Relaxed structures from a DFT study of Se on Si's site at the antiphase boundary on (110) in SiC (F-43m)

They can include metastable forms and reference structures, such as a clean host or a free molecule. Learned potentials proposed many of the starting structures, and made any amorphous part.

A guest at one site (C176SeSi175, net moment 1 μB), relaxed in r2SCAN:
352
Lattice="6.1609 -8.7129 0 6.1609 8.7129 0 0 0 34.0665" pbc="T T T"
Se 7.745 -6.391 0.665
Si 4.562 -6.313 0.672
C 5.908 -5.054 0.682
Si 1.538 -1.977 0.671
Si 4.62 -1.976 0.671
Si 7.699 -1.976 0.671
Si 10.774 -1.974 0.671
C 3.082 -0.888 0.678
C 6.163 -0.889 0.678
C 9.24 -0.884 0.678
Si 4.673 2.347 0.671
Si 7.69 2.381 0.671
C 3.169 3.477 0.678
C 6.161 3.473 0.678
C 9.198 3.483 0.678
C 6.16 7.832 0.678
Si 6.131 -8.524 2.225
Si 3.066 -4.14 2.227
Si 6.119 -4.103 2.248
C 7.694 -3.066 2.207
C 4.59 -3.027 2.23
Si 3.131 0.167 2.239
Si 6.174 0.197 2.227
Si 9.238 0.208 2.224
C 4.635 1.285 2.213
C 7.703 1.295 2.207
C 10.782 1.304 2.203
Si 6.159 4.562 2.223
C 4.616 5.65 2.204
C 7.689 5.659 2.209
Si 9.238 -4.133 2.255
C 1.582 1.228 2.278
Si 4.615 -6.324 3.742
Si 1.539 -1.973 3.745
Si 7.701 -1.971 3.747
Si 10.775 -1.972 3.744
Si 4.627 2.38 3.745
Si 7.702 2.385 3.741
Si 7.702 -6.306 3.775
C 6.158 -5.237 3.773
Si 4.614 -1.965 3.762
C 3.079 -0.887 3.797
C 6.161 -0.887 3.783
C 9.24 -0.884 3.776
C 3.083 3.471 3.779
C 6.16 3.472 3.776
C 9.238 3.476 3.776
C 6.159 7.831 3.779
Si 6.153 -8.498 5.335
Si 3.078 -4.144 5.331
Si 6.16 -4.142 5.338
Si 9.242 -4.14 5.337
C 4.621 -3.065 5.264
C 7.701 -3.063 5.258
Si 3.079 0.215 5.337
Si 6.162 0.213 5.334
Si 9.238 0.214 5.33
C 1.534 1.294 5.259
C 4.619 1.294 5.258
C 7.7 1.296 5.256
C 10.778 1.297 5.255
Si 6.161 4.568 5.332
C 4.621 5.651 5.255
C 7.699 5.651 5.257
Si 4.618 -6.336 6.782
Si 7.698 -6.335 6.787
Si 1.538 -1.98 6.782
Si 4.619 -1.98 6.786
Si 7.7 -1.98 6.783
Si 10.78 -1.98 6.782
Si 4.621 2.375 6.783
Si 7.7 2.376 6.782
C 6.159 -5.243 6.914
C 3.078 -0.885 6.914
C 6.159 -0.886 6.913
C 9.24 -0.886 6.91
C 3.08 3.469 6.912
C 6.159 3.47 6.911
C 9.239 3.47 6.911
C 6.159 7.827 6.911
C 6.159 -4.555 8.399
C 3.079 -0.2 8.4
C 6.159 -0.199 8.399
C 9.24 -0.2 8.397
C 3.079 4.157 8.398
C 6.159 4.158 8.397
C 9.239 4.157 8.398
C 6.159 8.514 8.397
Si 4.618 -3.461 8.531
Si 7.7 -3.461 8.53
Si 1.54 0.893 8.531
Si 4.619 0.894 8.53
Si 7.7 0.895 8.529
Si 10.779 0.895 8.528
Si 4.619 5.251 8.529
Si 7.7 5.251 8.529
Si 6.159 -5.655 9.979
Si 3.079 -1.3 9.98
Si 6.159 -1.299 9.98
Si 9.24 -1.299 9.978
Si 3.079 3.057 9.979
Si 6.16 3.057 9.979
Si 9.24 3.057 9.978
Si 6.159 7.414 9.979
C 4.619 -2.381 10.054
C 7.7 -2.38 10.053
C 1.538 1.976 10.052
C 4.619 1.976 10.053
C 7.7 1.976 10.052
C 10.78 1.976 10.052
C 4.619 6.332 10.052
C 7.699 6.332 10.052
C 6.159 -4.559 11.53
C 3.079 -0.203 11.53
C 6.159 -0.203 11.53
C 9.24 -0.203 11.529
C 3.079 4.154 11.529
C 6.159 4.154 11.529
C 9.24 4.154 11.53
C 6.159 8.51 11.529
Si 4.619 -3.472 11.567
Si 7.7 -3.472 11.566
Si 1.539 0.884 11.566
Si 4.619 0.884 11.566
Si 7.7 0.884 11.566
Si 10.78 0.884 11.566
Si 4.619 5.241 11.566
Si 7.7 5.241 11.566
Si 6.159 -5.652 13.082
C 4.619 -2.383 13.099
C 7.7 -2.383 13.098
Si 3.079 -1.296 13.082
Si 6.16 -1.296 13.082
Si 9.24 -1.296 13.082
C 1.539 1.973 13.098
C 4.619 1.973 13.098
C 7.7 1.973 13.098
C 10.78 1.973 13.098
Si 3.079 3.061 13.082
Si 6.16 3.061 13.082
Si 9.24 3.061 13.082
C 4.619 6.329 13.098
C 7.7 6.329 13.098
Si 6.16 7.417 13.082
C 6.16 -4.561 14.625
Si 4.619 -3.472 14.632
Si 7.7 -3.472 14.632
C 3.079 -0.204 14.625
C 6.16 -0.204 14.625
C 9.24 -0.205 14.625
Si 1.539 0.885 14.632
Si 4.619 0.885 14.632
Si 7.7 0.885 14.632
Si 10.78 0.885 14.632
C 3.079 4.152 14.625
C 6.16 4.152 14.625
C 9.24 4.152 14.625
Si 4.619 5.241 14.632
Si 7.7 5.241 14.632
C 6.16 8.508 14.625
Si 6.16 -5.651 16.168
C 4.619 -2.383 16.168
C 7.7 -2.383 16.168
Si 3.079 -1.295 16.168
Si 6.16 -1.295 16.168
Si 9.24 -1.295 16.168
C 1.539 1.973 16.168
C 4.619 1.973 16.168
C 7.7 1.973 16.168
C 10.78 1.973 16.168
Si 3.079 3.062 16.168
Si 6.16 3.062 16.168
Si 9.24 3.062 16.168
C 4.619 6.33 16.168
C 7.7 6.33 16.168
Si 6.16 7.418 16.168
C 6.16 -4.561 17.712
Si 4.62 -3.472 17.705
Si 7.7 -3.472 17.705
C 3.079 -0.205 17.712
C 6.16 -0.205 17.712
C 9.24 -0.205 17.712
Si 1.539 0.885 17.705
Si 4.62 0.885 17.705
Si 7.7 0.885 17.705
Si 10.78 0.885 17.705
C 3.079 4.152 17.712
C 6.16 4.152 17.712
C 9.24 4.152 17.712
Si 4.62 5.241 17.705
Si 7.7 5.241 17.705
C 6.16 8.508 17.712
C 4.62 -2.384 19.238
C 7.7 -2.384 19.238
C 1.539 1.973 19.238
C 4.62 1.973 19.238
C 7.7 1.973 19.238
C 10.781 1.973 19.238
C 4.62 6.329 19.238
C 7.7 6.329 19.238
Si 6.16 -5.652 19.255
Si 3.079 -1.296 19.255
Si 6.16 -1.296 19.255
Si 9.24 -1.296 19.255
Si 3.079 3.061 19.255
Si 6.16 3.061 19.255
Si 9.24 3.06 19.255
Si 6.16 7.417 19.255
C 6.16 -4.559 20.807
Si 4.62 -3.473 20.771
Si 7.7 -3.473 20.771
C 3.079 -0.203 20.806
C 6.16 -0.203 20.807
C 9.24 -0.203 20.807
Si 1.539 0.884 20.771
Si 4.62 0.884 20.771
Si 7.7 0.884 20.771
Si 10.781 0.884 20.771
C 3.079 4.154 20.807
C 6.16 4.154 20.807
C 9.24 4.153 20.807
Si 4.62 5.24 20.771
Si 7.7 5.24 20.771
C 6.16 8.51 20.807
C 4.62 -2.381 22.283
C 7.7 -2.381 22.284
C 1.539 1.976 22.283
C 4.62 1.976 22.283
C 7.7 1.975 22.284
C 10.781 1.975 22.284
C 4.62 6.332 22.284
C 7.7 6.332 22.284
Si 6.16 -5.656 22.358
Si 3.08 -1.299 22.358
Si 6.16 -1.299 22.358
Si 9.24 -1.299 22.358
Si 3.08 3.057 22.358
Si 6.16 3.057 22.358
Si 9.24 3.057 22.358
Si 6.16 7.413 22.358
Si 4.62 -3.462 23.807
Si 7.7 -3.462 23.808
Si 1.539 0.894 23.807
Si 4.62 0.894 23.807
Si 7.7 0.894 23.808
Si 10.781 0.894 23.808
Si 4.62 5.25 23.808
Si 7.7 5.25 23.808
C 6.16 -4.556 23.938
C 3.08 -0.2 23.937
C 6.16 -0.2 23.938
C 9.241 -0.2 23.938
C 3.08 4.157 23.938
C 6.16 4.157 23.938
C 9.241 4.157 23.938
C 6.16 8.513 23.938
C 6.16 -5.244 25.424
C 3.08 -0.887 25.422
C 6.16 -0.887 25.424
C 9.241 -0.887 25.424
C 3.08 3.469 25.424
C 6.16 3.469 25.424
C 9.24 3.469 25.424
C 6.16 7.826 25.424
Si 4.62 -6.337 25.554
Si 7.701 -6.337 25.553
Si 1.54 -1.981 25.554
Si 4.62 -1.981 25.552
Si 7.701 -1.981 25.554
Si 10.781 -1.981 25.554
Si 4.62 2.376 25.554
Si 7.7 2.375 25.554
Si 6.16 -8.5 27.003
Si 3.079 -4.144 27.003
Si 6.16 -4.143 27.003
Si 9.241 -4.143 27.002
Si 3.081 0.212 27.001
Si 6.161 0.212 27.003
Si 9.241 0.213 27.004
Si 6.161 4.569 27.004
C 4.62 -3.063 27.076
C 7.701 -3.063 27.078
C 1.54 1.293 27.077
C 4.62 1.294 27.078
C 7.701 1.294 27.079
C 10.781 1.294 27.079
C 4.62 5.651 27.079
C 7.7 5.651 27.078
Si 4.619 -6.327 28.591
Si 7.699 -6.325 28.584
C 6.16 -5.241 28.555
Si 1.539 -1.971 28.591
Si 4.621 -1.972 28.588
Si 7.701 -1.971 28.59
Si 10.781 -1.97 28.591
C 3.08 -0.884 28.553
C 6.161 -0.884 28.555
C 9.241 -0.884 28.558
Si 4.622 2.385 28.59
Si 7.701 2.385 28.592
C 3.081 3.471 28.555
C 6.161 3.472 28.557
C 9.24 3.472 28.556
C 6.16 7.829 28.557
Si 6.155 -8.502 30.103
Si 3.08 -4.149 30.108
Si 6.161 -4.147 30.103
Si 9.243 -4.145 30.102
C 4.622 -3.064 30.119
C 7.703 -3.062 30.125
Si 3.081 0.21 30.101
Si 6.163 0.208 30.105
Si 9.24 0.21 30.109
C 1.537 1.295 30.121
C 4.621 1.295 30.124
C 7.701 1.297 30.126
C 10.779 1.299 30.127
Si 6.162 4.563 30.107
C 4.622 5.652 30.126
C 7.7 5.652 30.125
Si 7.704 -6.311 31.625
Si 4.617 -1.969 31.64
C 3.082 -0.889 31.633
C 6.163 -0.887 31.649
Si 4.616 -6.326 31.66
C 6.16 -5.238 31.661
Si 1.54 -1.975 31.656
Si 7.702 -1.974 31.656
Si 10.776 -1.973 31.656
C 9.241 -0.883 31.655
Si 4.628 2.378 31.656
Si 7.703 2.383 31.66
C 3.084 3.47 31.652
C 6.161 3.473 31.655
C 9.24 3.476 31.656
C 6.16 7.831 31.651
C 1.585 1.219 33.124
Si 6.132 -8.527 33.196
Si 3.067 -4.142 33.195
Si 6.12 -4.106 33.178
Si 9.239 -4.134 33.168
C 7.695 -3.067 33.201
C 4.592 -3.029 33.178
Si 3.133 0.162 33.182
Si 6.176 0.196 33.195
Si 9.239 0.206 33.198
C 4.636 1.284 33.194
C 7.703 1.294 33.199
C 10.784 1.304 33.204
Si 6.16 4.56 33.198
C 4.618 5.65 33.202
C 7.69 5.658 33.197

A guest at one site (C176SeSi175), relaxed in r2SCAN:
352
Lattice="6.1609 -8.7129 0 6.1609 8.7129 0 0 0 34.0665" pbc="T T T"
Se 7.701 -6.067 0.305
Si 4.574 -6.351 0.691
C 6.02 -5.16 0.714
Si 1.54 -1.97 0.672
Si 4.622 -1.971 0.676
Si 7.701 -1.969 0.676
Si 10.78 -1.971 0.676
C 3.083 -0.886 0.685
C 6.162 -0.884 0.684
C 9.241 -0.884 0.684
Si 4.668 2.362 0.691
Si 7.701 2.383 0.671
C 6.172 3.479 0.677
C 9.23 3.479 0.677
C 3.221 3.552 0.714
C 6.158 7.827 0.685
Si 6.169 -8.498 2.226
Si 3.078 -4.145 2.228
C 7.701 -3.065 2.214
C 4.613 -3.048 2.216
Si 3.072 0.215 2.226
Si 6.162 0.202 2.231
Si 9.24 0.202 2.231
C 1.54 1.271 2.249
C 4.624 1.29 2.216
C 7.701 1.295 2.209
C 10.778 1.29 2.215
Si 6.163 4.568 2.228
C 4.628 5.665 2.216
C 7.701 5.657 2.209
Si 6.143 -4.126 2.278
Si 9.259 -4.127 2.278
Si 4.62 -6.327 3.744
Si 7.701 -6.331 3.738
Si 1.54 -1.966 3.746
Si 4.621 2.386 3.744
Si 7.701 2.386 3.743
C 6.161 -5.241 3.792
Si 4.616 -1.963 3.751
Si 7.701 -1.97 3.754
Si 10.786 -1.963 3.751
C 3.082 -0.883 3.784
C 6.163 -0.885 3.784
C 9.239 -0.885 3.784
C 3.081 3.472 3.792
C 6.161 3.474 3.778
C 9.241 3.474 3.778
C 6.159 7.83 3.784
Si 6.164 -8.498 5.333
Si 3.08 -4.143 5.333
Si 6.162 -4.145 5.343
Si 9.24 -4.145 5.343
C 4.622 -3.063 5.26
C 7.701 -3.063 5.264
Si 3.077 0.215 5.333
Si 6.161 0.214 5.335
Si 9.241 0.214 5.335
C 1.54 1.299 5.267
C 4.62 1.295 5.258
C 7.701 1.296 5.257
C 10.782 1.295 5.258
Si 6.161 4.57 5.333
C 4.619 5.65 5.26
C 7.701 5.652 5.257
Si 4.62 -6.337 6.784
Si 7.701 -6.337 6.788
Si 1.54 -1.98 6.782
Si 4.62 -1.98 6.784
Si 7.701 -1.979 6.786
Si 10.782 -1.98 6.784
Si 4.621 2.375 6.784
Si 7.701 2.376 6.783
C 6.161 -5.244 6.919
C 3.08 -0.887 6.914
C 6.161 -0.886 6.914
C 9.241 -0.886 6.914
C 3.08 3.469 6.919
C 6.161 3.469 6.912
C 9.241 3.469 6.912
C 6.161 7.826 6.914
C 6.161 -4.556 8.403
C 3.08 -0.2 8.4
C 6.161 -0.199 8.4
C 9.241 -0.199 8.4
C 3.08 4.157 8.403
C 6.161 4.157 8.399
C 9.241 4.157 8.399
C 6.161 8.513 8.4
Si 4.621 -3.462 8.53
Si 7.701 -3.462 8.532
Si 1.54 0.894 8.532
Si 4.62 0.894 8.53
Si 7.701 0.894 8.529
Si 10.782 0.894 8.53
Si 4.62 5.251 8.53
Si 7.701 5.251 8.528
Si 6.161 -5.656 9.981
Si 3.08 -1.299 9.979
Si 6.161 -1.299 9.98
Si 9.241 -1.299 9.98
Si 3.08 3.057 9.981
Si 6.161 3.057 9.979
Si 9.241 3.057 9.979
Si 6.161 7.414 9.979
C 4.62 -2.381 10.054
C 7.701 -2.381 10.055
C 1.54 1.975 10.056
C 4.621 1.975 10.054
C 7.701 1.976 10.053
C 10.782 1.975 10.054
C 4.621 6.332 10.054
C 7.701 6.332 10.053
C 6.161 -4.559 11.532
C 3.08 -0.203 11.531
C 6.161 -0.203 11.531
C 9.241 -0.203 11.531
C 3.08 4.153 11.532
C 6.161 4.153 11.53
C 9.241 4.153 11.53
C 6.161 8.51 11.531
Si 4.621 -3.473 11.567
Si 7.701 -3.473 11.567
Si 1.54 0.884 11.568
Si 4.621 0.884 11.566
Si 7.701 0.884 11.566
Si 10.782 0.884 11.566
Si 4.621 5.24 11.567
Si 7.701 5.24 11.566
Si 6.161 -5.653 13.083
C 4.621 -2.384 13.099
C 7.701 -2.384 13.1
Si 3.08 -1.296 13.082
Si 6.161 -1.296 13.083
Si 9.241 -1.296 13.083
C 1.54 1.972 13.1
C 4.621 1.973 13.099
C 7.701 1.973 13.099
C 10.782 1.973 13.099
Si 3.08 3.06 13.083
Si 6.161 3.06 13.082
Si 9.241 3.06 13.082
C 4.621 6.329 13.099
C 7.701 6.329 13.099
Si 6.161 7.417 13.082
C 6.161 -4.561 14.626
Si 4.621 -3.472 14.633
Si 7.701 -3.472 14.633
C 3.08 -0.205 14.626
C 6.161 -0.205 14.626
C 9.241 -0.205 14.626
Si 1.54 0.884 14.633
Si 4.621 0.884 14.632
Si 7.701 0.884 14.632
Si 10.782 0.884 14.632
C 3.08 4.151 14.626
C 6.161 4.151 14.626
C 9.241 4.151 14.626
Si 4.621 5.241 14.633
Si 7.701 5.241 14.632
C 6.161 8.508 14.626
Si 6.161 -5.652 16.169
C 4.621 -2.384 16.169
C 7.701 -2.384 16.169
Si 3.08 -1.296 16.169
Si 6.161 -1.295 16.169
Si 9.241 -1.295 16.169
C 1.54 1.972 16.169
C 4.621 1.972 16.169
C 7.701 1.972 16.169
C 10.782 1.972 16.169
Si 3.08 3.061 16.169
Si 6.161 3.061 16.169
Si 9.241 3.061 16.169
C 4.621 6.329 16.169
C 7.701 6.329 16.169
Si 6.161 7.417 16.169
C 6.161 -4.562 17.712
Si 4.621 -3.472 17.705
Si 7.701 -3.472 17.705
C 3.08 -0.205 17.712
C 6.161 -0.205 17.712
C 9.241 -0.205 17.712
Si 1.54 0.884 17.705
Si 4.621 0.884 17.705
Si 7.701 0.884 17.705
Si 10.782 0.884 17.705
C 3.08 4.151 17.712
C 6.161 4.151 17.712
C 9.241 4.151 17.712
Si 4.621 5.24 17.705
Si 7.701 5.24 17.705
C 6.161 8.507 17.712
C 4.621 -2.384 19.239
C 7.701 -2.384 19.239
C 1.54 1.972 19.238
C 4.621 1.972 19.239
C 7.701 1.972 19.239
C 10.782 1.972 19.239
C 4.621 6.328 19.239
C 7.701 6.328 19.239
Si 6.161 -5.653 19.255
Si 3.08 -1.297 19.255
Si 6.161 -1.297 19.255
Si 9.241 -1.297 19.255
Si 3.08 3.06 19.255
Si 6.161 3.06 19.255
Si 9.241 3.06 19.255
Si 6.161 7.416 19.255
C 6.161 -4.56 20.807
Si 4.621 -3.474 20.771
Si 7.701 -3.474 20.771
C 3.08 -0.204 20.807
C 6.161 -0.204 20.807
C 9.241 -0.204 20.807
Si 1.54 0.883 20.77
Si 4.621 0.883 20.771
Si 7.701 0.883 20.772
Si 10.782 0.883 20.771
C 3.08 4.153 20.807
C 6.161 4.152 20.807
C 9.241 4.152 20.807
Si 4.621 5.239 20.771
Si 7.701 5.239 20.771
C 6.161 8.509 20.807
C 4.621 -2.382 22.284
C 7.701 -2.382 22.284
C 1.54 1.974 22.282
C 4.621 1.974 22.284
C 7.701 1.974 22.285
C 10.782 1.974 22.284
C 4.621 6.331 22.284
C 7.701 6.33 22.284
Si 6.161 -5.657 22.358
Si 3.08 -1.301 22.358
Si 6.161 -1.301 22.359
Si 9.241 -1.301 22.359
Si 3.08 3.056 22.358
Si 6.161 3.056 22.359
Si 9.241 3.056 22.359
Si 6.161 7.412 22.358
Si 4.621 -3.464 23.808
Si 7.701 -3.464 23.808
Si 1.54 0.893 23.805
Si 4.621 0.892 23.808
Si 7.701 0.893 23.809
Si 10.782 0.892 23.808
Si 4.621 5.249 23.808
Si 7.701 5.249 23.808
C 6.161 -4.557 23.937
C 3.08 -0.201 23.937
C 6.161 -0.201 23.939
C 9.241 -0.201 23.939
C 3.08 4.156 23.937
C 6.161 4.155 23.939
C 9.241 4.155 23.939
C 6.161 8.512 23.937
C 6.161 -5.245 25.422
C 3.081 -0.889 25.422
C 6.161 -0.889 25.424
C 9.241 -0.889 25.424
C 3.081 3.468 25.422
C 6.161 3.467 25.425
C 9.241 3.467 25.425
C 6.161 7.823 25.422
Si 7.701 -6.338 25.549
Si 4.621 -6.339 25.554
Si 1.54 -1.983 25.554
Si 4.621 -1.983 25.553
Si 7.701 -1.982 25.555
Si 10.781 -1.983 25.553
Si 4.621 2.374 25.554
Si 7.701 2.374 25.555
Si 6.161 -8.502 27.001
Si 3.08 -4.146 27.004
Si 6.161 -4.145 27.001
Si 9.241 -4.145 27.001
Si 3.08 0.21 27.001
Si 6.161 0.211 27.004
Si 9.241 0.211 27.004
Si 6.161 4.567 27.004
C 4.621 -3.064 27.077
C 7.701 -3.064 27.079
C 1.54 1.292 27.069
C 4.621 1.292 27.079
C 7.701 1.293 27.08
C 10.782 1.292 27.079
C 4.621 5.649 27.077
C 7.701 5.649 27.078
Si 4.621 -6.328 28.592
Si 7.701 -6.329 28.578
C 6.162 -5.242 28.551
Si 1.54 -1.972 28.591
Si 4.621 -1.972 28.59
Si 7.701 -1.974 28.593
Si 10.782 -1.972 28.59
C 3.081 -0.886 28.553
C 6.161 -0.886 28.557
C 9.241 -0.886 28.557
Si 4.621 2.385 28.592
Si 7.701 2.384 28.593
C 3.08 3.47 28.551
C 6.161 3.471 28.557
C 9.241 3.471 28.557
C 6.161 7.827 28.553
Si 6.16 -8.503 30.1
Si 3.081 -4.15 30.109
Si 6.157 -4.151 30.102
Si 9.245 -4.151 30.102
C 4.621 -3.063 30.121
C 7.701 -3.064 30.129
Si 3.081 0.21 30.1
Si 6.161 0.207 30.108
Si 9.242 0.207 30.108
C 1.54 1.298 30.105
C 4.622 1.295 30.125
C 7.701 1.296 30.127
C 10.78 1.295 30.125
Si 6.16 4.562 30.109
C 4.62 5.65 30.121
C 7.701 5.651 30.125
Si 7.701 -6.313 31.63
C 6.15 -5.243 31.648
Si 4.622 -1.973 31.65
Si 10.78 -1.973 31.65
C 3.085 -0.888 31.638
C 3.092 3.47 31.648
C 6.156 7.825 31.638
Si 4.615 -6.33 31.657
Si 1.54 -1.973 31.658
Si 7.701 -1.967 31.661
C 6.16 -0.882 31.653
C 9.242 -0.882 31.653
Si 4.626 2.382 31.657
Si 7.701 2.384 31.663
C 6.163 3.473 31.656
C 9.24 3.473 31.656
C 1.54 1.172 33.088
Si 6.131 -8.553 33.198
Si 3.078 -4.145 33.196
Si 6.159 -4.13 33.174
Si 9.243 -4.13 33.174
C 4.613 -3.048 33.192
C 7.701 -3.048 33.206
Si 3.111 0.16 33.198
Si 6.166 0.2 33.201
Si 9.236 0.2 33.201
C 4.619 1.294 33.205
C 7.701 1.294 33.201
C 10.783 1.294 33.205
Si 6.163 4.567 33.196
C 4.628 5.665 33.192
C 7.701 5.657 33.199
